Relaxed surfaces of ThB4O8 (C2/c)

Miller indices refer to the conventional cell with roughly a = 16.1 Å, b = 4.2 Å, c = 7.3 Å, beta = 114.7°. A slab's termination, or an adsorbate's site, needn't be the most stable one. Unless it was free, the lattice is the bulk crystal's, which may come from another functional.

A (310) slab (32 B, 64 O and 8 Th atoms), relaxed in r2SCAN:
104
Lattice="7.3173 0 0 -3.3629 9.6645 0 0 0 28.3363" pbc="T T F"
O 0.153 6.891 7.731
O 1.587 4.904 8.097
O 4.133 1.636 8.195
B 0.235 8.092 8.295
O -0.862 8.981 8.294
B 0.414 5.719 8.507
Th 2.101 2.047 8.839
O -0.724 4.993 8.785
B 2.717 5.162 8.824
O 3.49 6.26 8.778
O 0.48 0.15 9.019
O 1.363 8.481 9.011
B -2.055 8.745 8.981
O -0.129 2.666 9.095
B -0.722 3.891 9.625
Th 5.573 1.103 9.726
O 3.057 4.119 9.686
O -2.14 7.654 9.813
O 0.886 6.343 10.026
B 3.987 6.793 9.998
O 5.273 3.479 10.077
B 1.557 7.652 10.252
B 4.181 4.191 10.616
O 3.424 1.321 10.657
O 2.949 7.548 10.668
O 0.093 4.24 10.948
O 4.445 5.611 10.943
O 1.552 2.364 11.276
B 0.429 5.65 11.267
O 0.966 8.4 11.343
B 2.912 2.152 11.747
B 0.422 3.093 11.856
O 3.705 3.443 11.89
O -0.71 6.354 11.866
O -0.711 2.225 11.983
Th -1.221 8.846 12.116
O 1.571 5.671 12.165
B -2.065 5.942 12.179
O 3.861 9.607 12.334
O 4.69 7.125 12.833
B 6.606 1.129 12.902
O 2.972 1.415 12.981
O 5.225 4.833 13.106
Th 2.432 7.894 13.137
O 5.246 0.706 13.223
O 0.799 3.627 13.21
B 4.078 3.978 13.238
B 1.583 4.907 13.371
B 4.146 1.423 13.832
O 2.954 4.682 13.831
O 0.163 8.3 13.873
O 0.058 1.51 14.184
O 4.488 2.827 14.152
B 0.399 2.914 14.504
O 1.02 5.702 14.463
O -1.772 9.32 14.505
B -0.4 9.095 14.966
B 0.467 0.359 15.099
O 3.747 0.71 15.126
O -0.7 3.631 15.113
Th -1.249 6.107 15.2
O 3.275 9.168 15.231
O 1.574 2.922 15.355
B 5.257 3.208 15.435
O 3.81 6.877 15.503
O 4.64 4.394 16.003
Th 2.404 5.156 16.22
B 3.248 8.059 16.157
O -0.388 8.331 16.171
O 0.841 0.894 16.447
O 5.257 2.112 16.354
B 4.124 1.244 16.48
O 1.893 7.647 16.47
B 1.634 2.185 16.59
O 0.217 5.601 16.993
O 2.994 1.973 17.06
B 0.754 8.352 17.069
O 4.453 0.097 17.388
O 4.055 8.39 17.394
B 0.365 0.146 17.721
O 1.122 3.016 17.68
O -1.766 6.454 17.668
B -0.374 6.35 18.084
O 6.591 0.858 18.259
B 4.513 7.208 18.338
O 0.296 7.659 18.31
O 3.323 6.347 18.523
Th -1.027 3.234 18.61
O 1.489 0.218 18.65
B 5.268 0.446 18.712
O 4.675 1.671 19.242
O 4.066 4.187 19.317
O -0.18 5.521 19.325
B 3.238 5.257 19.355
Th 2.445 2.29 19.497
B -1.534 8.839 19.513
O -2.307 7.742 19.558
O 1.907 9.009 19.551
B 0.769 8.283 19.83
O 2.045 5.021 20.042
B 0.948 5.909 20.041
O 0.413 2.701 20.141
O -0.404 9.098 20.239
O 1.03 7.11 20.606

A (310) slab (32 B, 64 O and 8 Th atoms), relaxed in r2SCAN:
104
Lattice="7.3173 0 0 -3.3629 9.6645 0 0 0 30.4117" pbc="T T F"
O -1.094 3.605 7.472
O 4.301 2.175 7.78
B 5.04 3.283 8.078
O 1.173 4.127 8.091
B 0.073 3.362 8.163
B 3.648 1.732 8.924
O 2.314 1.755 8.97
O -0.041 2.321 9.136
O 4.612 4.027 9.187
B 1.173 1.779 9.848
Th 2.273 4.81 9.901
O 4.514 1.488 10.002
O 1.013 0.427 10.421
O -0.129 5.231 10.354
O 3.02 6.765 10.623
O 1.349 2.737 10.956
B -0.714 6.256 11.033
O -2.033 6.391 10.975
Th 5.826 3.365 11.094
O 0.73 9.051 11.063
B 4.677 0.629 11.169
B -3.327 9.584 11.166
O 6.221 0.624 11.445
B 4.064 6.957 11.497
O 3.694 4.111 11.739
O 4.306 8.396 11.948
O 0.098 6.92 12.011
B 0.388 8.42 12.265
O 4.354 1.489 12.359
O 1.653 5.063 12.353
B 3.045 4.916 12.779
B 0.538 5.767 12.937
O 3.75 6.214 12.918
O -0.775 9.111 12.876
Th 2.133 2.03 13.032
O -0.65 4.936 13.04
O 1.522 8.422 13.207
B -2.114 8.73 13.206
O -0.218 2.641 13.328
O 0.67 0.256 13.798
B -0.722 3.847 13.985
O 3.007 4.167 14.019
O -2.114 7.632 14.138
Th 5.73 0.893 14.237
B 4.066 6.763 14.247
O 5.241 3.463 14.302
O 0.834 6.345 14.255
B 1.581 7.655 14.417
O 3.533 1.372 14.905
B 4.14 4.185 14.884
O 2.952 7.455 14.864
O 0.075 4.208 15.215
O 4.471 5.608 15.196
O 1.594 2.361 15.548
B 0.406 5.632 15.528
O 1.013 8.444 15.506
B 2.965 2.161 15.995
O -0.695 6.353 16.109
B 0.48 3.053 16.164
O 3.711 3.471 16.157
Th -1.184 8.923 16.174
O -0.657 2.184 16.274
O 1.539 5.649 16.393
B -2.049 5.969 16.427
O 3.876 9.56 16.614
O 4.764 7.175 17.084
B 6.66 1.086 17.206
O 3.024 1.394 17.205
O 5.196 4.88 17.371
Th 2.412 7.786 17.38
O 5.321 0.705 17.535
O 0.795 3.602 17.494
B 4.008 4.049 17.475
B 1.501 4.901 17.633
B 4.158 1.396 18.147
O 2.893 4.754 18.059
O 0.192 8.327 18.053
O 4.448 2.896 18.401
O 0.24 1.42 18.463
O 0.852 5.705 18.672
B 0.482 2.859 18.915
O -1.675 9.192 18.967
B 0.555 0.233 19.246
B -0.131 9.187 19.243
O 3.816 0.766 19.349
Th -1.28 6.451 19.318
O -0.738 3.425 19.437
B 5.26 3.56 19.379
O 3.197 7.079 19.455
O 1.525 3.051 19.789
O 3.533 9.389 19.991
O 4.675 4.586 20.058
O 0.031 8.329 20.409
Th 2.273 5.007 20.511
B 3.373 8.038 20.564
O -0.066 5.789 21.225
O 4.587 7.496 21.275
O 2.232 8.061 21.442
B 0.898 8.084 21.488
B 4.473 6.454 22.249
O 3.373 5.689 22.321
B -0.494 6.534 22.333
O 0.245 7.641 22.632
O -1.678 6.211 22.94

A (111) slab (32 B, 64 O and 8 Th atoms), relaxed in r2SCAN:
104
Lattice="8.3312 0 0 1.8943 8.2223 0 0 0 28.6512" pbc="T T F"
O 7.808 0.571 7.716
B 7.037 1.602 8.189
O 7.509 2.964 8.2
O 8.68 6.704 8.193
B 9.693 7.569 8.349
O 3.586 5.163 8.436
O 5.714 1.531 8.501
O 1.493 2.575 8.663
B 8.729 3.326 8.736
O 6.674 5.622 8.746
B 7.993 5.872 9.165
O 2.444 7.316 9.231
Th 5.219 3.966 9.299
O 8.809 4.549 9.481
B 3.253 5.988 9.519
Th 6.14 8.172 9.697
O 3.634 2.252 9.815
B 2.183 2.225 9.879
O 1.94 0.815 10.239
O 7.854 1.081 10.239
O 4.507 6.436 10.189
B 0.624 0.199 10.387
O 7.962 6.621 10.439
O 2.588 5.271 10.613
B 1.418 4.483 10.729
O 1.714 3.099 10.993
O 6.811 3.016 11.085
B 7.054 1.595 11.302
O 5.739 0.902 11.415
O 2.421 7.703 11.647
B 7.808 5.956 11.704
O 6.537 5.275 11.801
O 8.936 5.009 11.904
O 4.766 3.869 11.964
O 5.774 7.945 11.961
B 6.234 3.876 12.086
B 5.192 0.082 12.496
Th 4.164 6.174 12.488
O 7.788 1.433 12.621
O 7.89 7.05 12.772
B 0.304 0.215 12.871
Th 3.118 2.339 12.884
B 1.092 4.592 13.276
O 2.551 4.61 13.334
O 1.601 0.58 13.433
O 6.68 3.438 13.463
O 0.772 3.211 13.58
O 5.033 0.833 13.708
B 7.837 2.511 13.669
O 9.985 7.563 13.903
B 8.713 6.886 14.006
O 8.887 5.485 14.272
O 5.738 5.419 14.379
B 5.911 4.018 14.645
O 4.639 3.342 14.748
O 7.698 1.849 14.944
B 4.893 0.171 14.983
O 5.521 7.694 15.072
O 2.798 2.102 15.219
O 7.944 7.466 15.188
O 3.742 6.295 15.318
B 5.202 6.313 15.376
Th 1.281 0.343 15.768
B 4.095 2.467 15.781
O 6.735 3.854 15.879
O 4.943 1.249 16.03
B 7.538 2.6 16.155
Th 2.129 4.73 16.163
B 8.391 7.028 16.566
O 8.851 2.959 16.691
O 5.688 5.896 16.747
O 9.858 7.035 16.687
B 6.817 4.949 16.947
O 8.088 5.629 16.85
O 3.873 3.201 17.004
O 6.991 1.78 17.236
B 5.676 1.087 17.349
O 7.813 7.889 17.566
O 4.58 7.806 17.658
B 4.875 6.422 17.922
O 3.706 5.633 18.038
O 6.663 4.283 18.212
B 3.775 2.483 18.265
O 4.877 1.601 18.412
O 2.459 1.868 18.412
O 1.786 4.468 18.462
O 0.765 0.43 18.836
B 2.216 0.457 18.773
Th 8.485 2.732 18.955
B 3.04 4.916 19.132
O 5.816 6.355 19.17
O 3.849 3.589 19.42
Th 9.405 6.939 19.352
B 6.631 5.033 19.486
O 7.951 5.282 19.905
B 5.895 7.578 19.916
O 2.906 0.107 19.988
O 7.016 1.151 20.15
O 2.708 5.741 20.216
B 4.931 3.336 20.303
B 5.693 1.08 20.462
O 5.945 4.201 20.459
O 7.115 7.94 20.452
O 4.922 2.111 20.935

A (20-1) slab (16 B, 32 O and 4 Th atoms), relaxed in r2SCAN:
52
Lattice="4.2013 0 0 2.1007 8.3261 0 0 0 28.0867" pbc="T T F"
O 2.931 7.854 7.92
O 0.982 2.179 8.347
O 4.846 6.758 8.838
B 3.453 7.101 8.938
Th 3.616 0.783 9.127
O 2.686 5.606 9.097
B 3.365 4.433 9.303
O 4.756 4.423 9.296
B 1.275 2.998 9.423
O 2.713 3.28 9.489
B 5.464 5.741 9.602
O 3.155 7.768 10.196
O 0.805 2.351 10.618
O 5.481 5.971 11.007
O 3.257 0.467 11.565
B 0.837 2.606 12.031
O 3.583 4.99 12.047
B 5.005 5.233 12.159
O 1.507 3.899 12.345
O 3.609 2.668 12.549
Th 2.923 7.464 12.456
B 2.916 1.329 12.672
O 1.487 1.55 12.754
B 2.943 3.966 12.842
O 5.291 6.123 13.263
O 3.354 0.566 13.841
O 2.948 4.284 14.245
O 3.112 7.054 14.824
B 3.359 0.885 15.245
O 4.815 3.301 15.333
B 3.386 3.522 15.415
O 2.693 2.183 15.537
Th 5.479 5.713 15.631
O 0.593 0.951 15.742
B 3.397 7.944 15.927
O 4.82 8.187 16.04
B 1.264 2.245 16.055
O 3.045 4.383 16.522
O 2.921 7.206 17.08
O 1.296 2.5 17.469
O 5.247 5.409 17.891
B 2.939 7.435 18.485
O 3.589 1.571 18.597
B 0.826 1.853 18.664
O 1.546 0.428 18.791
B 2.937 0.418 18.784
Th 2.686 4.068 18.959
O 5.717 7.571 18.989
B 4.95 6.076 19.148
O 3.557 6.419 19.249
O 1.119 2.672 19.739
O 5.471 5.323 20.167

A (100) slab (16 B, 32 O and 4 Th atoms), relaxed in r2SCAN:
52
Lattice="4.2013 0 0 0 7.3173 0 0 0 29.2799" pbc="T T F"
O 2.734 0.437 7.896
O 1.467 4.096 7.896
B 1.498 0.171 8.383
B 2.703 3.83 8.383
O 0.67 1.249 8.641
O 3.531 4.908 8.641
B 3.433 1.223 8.85
B 0.768 4.882 8.85
O 3.023 2.644 8.978
O 1.178 6.302 8.978
O 3.142 0.766 10.253
O 1.059 4.425 10.253
Th 1.268 2.131 10.979
Th 2.933 5.79 10.979
O 3.079 3.51 11.738
O 1.122 7.168 11.738
O 2.924 1.588 12.93
O 1.278 5.247 12.93
B 3.395 2.952 13.044
B 0.807 6.611 13.044
O 0.621 2.985 13.27
O 3.58 6.644 13.27
B 2.935 0.48 13.847
B 1.267 4.138 13.847
O 1.5 0.071 14.143
O 2.702 3.73 14.143
O 3.6 0.816 15.137
O 0.601 4.474 15.137
B 0.834 0.408 15.433
B 3.367 4.066 15.433
O 1.479 1.56 16.01
O 2.722 5.219 16.01
B 2.907 1.594 16.236
B 1.294 5.252 16.236
O 3.378 2.958 16.35
O 0.823 6.616 16.35
O 3.223 1.036 17.542
O 0.979 4.695 17.542
Th 0.833 2.415 18.301
Th 3.369 6.073 18.301
O 1.042 0.121 19.027
O 3.16 3.78 19.027
O 3.279 1.902 20.302
O 0.923 5.561 20.302
B 2.869 3.322 20.43
B 1.333 6.981 20.43
O 1.43 3.297 20.639
O 2.771 6.955 20.639
B 3.598 0.716 20.897
B 0.603 4.375 20.897
O 0.634 0.45 21.384
O 3.568 4.109 21.384
